Relaxed crystal structures

HfTi2O6 (C2/m), relaxed in r2SCAN+rVV10:
{"group": "C2/m", "cell": {"a": 9.801, "b": 3.616, "c": 6.602, "beta": 119.18}, "sites": [["Hf", "2a", 0, 0, 0], ["Ti", "4i", 0.1779, 0, 0.6234], ["O", "4i", 0.0216, 0, 0.7035], ["O", "4i", 0.2745, 0, 0.3947], ["O", "4i", 0.3587, 0, 0.9119]]}

PbHf2O6 (P42/mnm), relaxed in r2SCAN+rVV10:
{"group": "P4_2/mnm", "cell": {"a": 4.876, "c": 9.819}, "sites": [["Pb", "2a", 0, 0, 0], ["Hf", "4e", 0, 0, 0.3335], ["O", "4f", 0.3121, 0.3121, 0], ["O", "8j", 0.3013, 0.3013, 0.3275]]}

PbHf3Si4O16 (P-4m2), relaxed in r2SCAN+rVV10:
{"group": "P-4m2", "cell": {"a": 6.595, "c": 6.008}, "sites": [["Pb", "1a", 0, 0, 0], ["Hf", "1c", 0.5, 0.5, 0.5], ["Hf", "2g", 0, 0.5, 0.7482], ["Si", "1d", 0, 0, 0.5], ["Si", "1b", 0.5, 0.5, 0], ["Si", "2g", 0, 0.5, 0.2526], ["O", "4j", 0.3218, 0, 0.9351], ["O", "4j", 0.1891, 0, 0.3272], ["O", "4k", 0.185, 0.5, 0.43], ["O", "4k", 0.3162, 0.5, 0.8186]]}

BiHf3Si3BO16 (P-4m2), relaxed in r2SCAN+rVV10:
{"group": "P-4m2", "cell": {"a": 6.557, "c": 5.883}, "sites": [["Bi", "1a", 0, 0, 0], ["Hf", "1c", 0.5, 0.5, 0.5], ["Hf", "2g", 0, 0.5, 0.7351], ["B", "1d", 0, 0, 0.5], ["Si", "1b", 0.5, 0.5, 0], ["Si", "2g", 0, 0.5, 0.2463], ["O", "4j", 0.3215, 0, 0.9442], ["O", "4j", 0.1756, 0, 0.3342], ["O", "4k", 0.1858, 0.5, 0.4245], ["O", "4k", 0.3151, 0.5, 0.8171]]}

BiHf7Si7BO32 (P-42m), relaxed in r2SCAN+rVV10:
{"group": "P-42m", "cell": {"a": 9.274, "c": 5.923}, "sites": [["Bi", "1a", 0, 0, 0], ["B", "1c", 0, 0, 0.5], ["Hf", "1d", 0.5, 0.5, 0], ["Si", "1b", 0.5, 0.5, 0.5], ["Hf", "2f", 0.5, 0, 0.5], ["Si", "2e", 0.5, 0, 0], ["Hf", "4n", 0.2469, 0.2469, 0.7412], ["Si", "4n", 0.2507, 0.2507, 0.2481], ["O", "4n", 0.1604, 0.1604, 0.0585], ["O", "4n", 0.0875, 0.0875, 0.6658], ["O", "4n", 0.3422, 0.3422, 0.0672], ["O", "4n", 0.4069, 0.4069, 0.6798], ["O", "8o", 0.3421, 0.1568, 0.4274], ["O", "8o", 0.4074, 0.0923, 0.8182]]}

BiHf5Si5BO24 (Imm2), relaxed in r2SCAN+rVV10:
{"group": "Imm2", "cell": {"a": 6.556, "b": 19.672, "c": 5.91}, "sites": [["Bi", "2a", 0, 0, 0.0048], ["B", "2a", 0, 0, 0.5021], ["Hf", "4d", 0, 0.1642, 0.7402], ["Si", "4d", 0, 0.1671, 0.2474], ["Hf", "4d", 0, 0.3326, -0.0016], ["Si", "4d", 0, 0.3333, 0.4992], ["Hf", "2b", 0, 0.5, 0.7668], ["Si", "2b", 0, 0.5, 0.2544], ["O", "4d", 0, 0.1069, 0.0584], ["O", "4d", 0, 0.0582, 0.6679], ["O", "4d", 0, 0.2281, 0.0659], ["O", "4d", 0, 0.2709, 0.6772], ["O", "4d", 0, 0.3946, 0.6834], ["O", "4d", 0, 0.438, 0.0765], ["O", "4c", 0.3217, 0, 0.9457], ["O", "4c", 0.1757, 0, 0.3367], ["O", "8e", 0.1854, 0.1662, 0.4265], ["O", "8e", 0.315, 0.1665, 0.817]]}

PbHfO4 (Cmmm), relaxed in r2SCAN+rVV10:
{"group": "Cmmm", "cell": {"a": 6.964, "b": 6.933, "c": 3.281}, "sites": [["Hf", "2a", 0, 0, 0], ["Pb", "2c", 0.5, 0, 0.5], ["O", "4g", 0.2984, 0, 0], ["O", "4j", 0, 0.1868, 0.5]]}

BiHf7Si7BO32 (Pmm2), relaxed in r2SCAN+rVV10:
{"group": "Pmm2", "cell": {"a": 6.558, "b": 13.118, "c": 5.922}, "sites": [["Bi", "1a", 0, 0, 0.0054], ["B", "1a", 0, 0, 0.5026], ["Hf", "2g", 0, 0.2465, 0.7403], ["Si", "2g", 0, 0.2511, 0.2472], ["Hf", "1b", 0, 0.5, 0.995], ["Si", "1b", 0, 0.5, 0.4968], ["Hf", "1c", 0.5, 0, 0.2673], ["Si", "1c", 0.5, 0, 0.7551], ["Hf", "2h", 0.5, 0.2505, 0.4991], ["Si", "2h", 0.5, 0.2491, 0.999], ["Hf", "1d", 0.5, 0.5, 0.246], ["Si", "1d", 0.5, 0.5, 0.7467], ["O", "2g", 0, 0.1606, 0.0587], ["O", "2g", 0, 0.0874, 0.6682], ["O", "2g", 0, 0.3423, 0.0651], ["O", "2g", 0, 0.4069, 0.6763], ["O", "2e", 0.3217, 0, 0.946], ["O", "2e", 0.1758, 0, 0.3373], ["O", "2f", 0.3151, 0.5, 0.9271], ["O", "2f", 0.185, 0.5, 0.3154], ["O", "2h", 0.5, 0.0928, 0.577], ["O", "2h", 0.5, 0.1575, 0.1838], ["O", "2h", 0.5, 0.3423, 0.1778], ["O", "2h", 0.5, 0.4075, 0.5661], ["O", "4i", 0.1853, 0.2495, 0.4265], ["O", "4i", 0.3151, 0.2493, 0.8172]]}

Pb3Hf5Si8O32 (P-4m2), relaxed in r2SCAN+rVV10:
{"group": "P-4m2", "cell": {"a": 6.608, "c": 12.076}, "sites": [["Pb", "1a", 0, 0, 0], ["Pb", "2g", 0, 0.5, 0.8736], ["Hf", "2f", 0.5, 0.5, 0.254], ["Hf", "2g", 0, 0.5, 0.377], ["Hf", "1d", 0, 0, 0.5], ["Si", "2e", 0, 0, 0.2546], ["Si", "1b", 0.5, 0.5, 0], ["Si", "1c", 0.5, 0.5, 0.5], ["Si", "2g", 0, 0.5, 0.13], ["Si", "2g", 0, 0.5, 0.6225], ["O", "4j", 0.3184, 0, 0.9616], ["O", "4j", 0.3154, 0, 0.4665], ["O", "4j", 0.1827, 0, 0.1643], ["O", "4j", 0.1844, 0, 0.6569], ["O", "4k", 0.1841, 0.5, 0.2191], ["O", "4k", 0.1892, 0.5, 0.7087], ["O", "4k", 0.3225, 0.5, 0.9062], ["O", "4k", 0.3151, 0.5, 0.4112]]}

BiHf7Si7BO32 (Pm), relaxed in r2SCAN+rVV10:
{"group": "Pm", "cell": {"a": 13.375, "b": 6.64, "c": 5.935, "beta": 88.69}, "sites": [["Bi", "1a", 0.9925, 0, 0.9875], ["B", "1a", 0.958, 0, 0.4439], ["Hf", "1a", 0.2676, 0, 0.7651], ["Hf", "1a", 0.7497, 0, 0.738], ["Si", "1a", 0.2508, 0, 0.2616], ["Si", "1a", 0.7435, 0, 0.2432], ["Hf", "1a", 0.5031, 0, 1.0035], ["Si", "1a", 0.505, 0, 0.4991], ["Hf", "1b", -0.0031, 0.5, 0.246], ["Si", "1b", -0.0038, 0.5, 0.7426], ["Hf", "1b", 0.252, 0.5, 0.5058], ["Hf", "1b", 0.7496, 0.5, 0.4947], ["Si", "1b", 0.2563, 0.5, 1.0025], ["Si", "1b", 0.7499, 0.5, 0.9941], ["Hf", "1b", 0.5022, 0.5, 0.2512], ["Si", "1b", 0.5004, 0.5, 0.7497], ["O", "1a", 0.8321, 0, 0.0519], ["O", "1a", 0.9008, 0, 0.6388], ["O", "1a", 0.3473, 0, 0.0853], ["O", "1a", 0.6538, 0, 0.0651], ["O", "1a", 0.4133, 0, 0.6867], ["O", "1a", 0.5931, 0, 0.6802], ["O", "2c", 0.1699, 0.1152, 0.0683], ["O", "2c", 0.9939, 0.3282, 0.9332], ["O", "2c", 0.9865, 0.1767, 0.3353], ["O", "2c", 0.4991, 0.3158, 0.9315], ["O", "2c", 0.5023, 0.1842, 0.3211], ["O", "2c", 0.2488, 0.1773, 0.4547], ["O", "2c", 0.744, 0.1847, 0.4217], ["O", "2c", 0.2647, 0.3221, 0.8143], ["O", "2c", 0.7493, 0.3161, 0.8123], ["O", "1b", 0.0922, 0.5, 0.568], ["O", "1b", 0.9061, 0.5, 0.5629], ["O", "1b", 0.1604, 0.5, 0.1771], ["O", "1b", 0.8386, 0.5, 0.1782], ["O", "1b", 0.3431, 0.5, 0.1909], ["O", "1b", 0.6567, 0.5, 0.1752], ["O", "1b", 0.4119, 0.5, 0.5656], ["O", "1b", 0.593, 0.5, 0.5678]]}
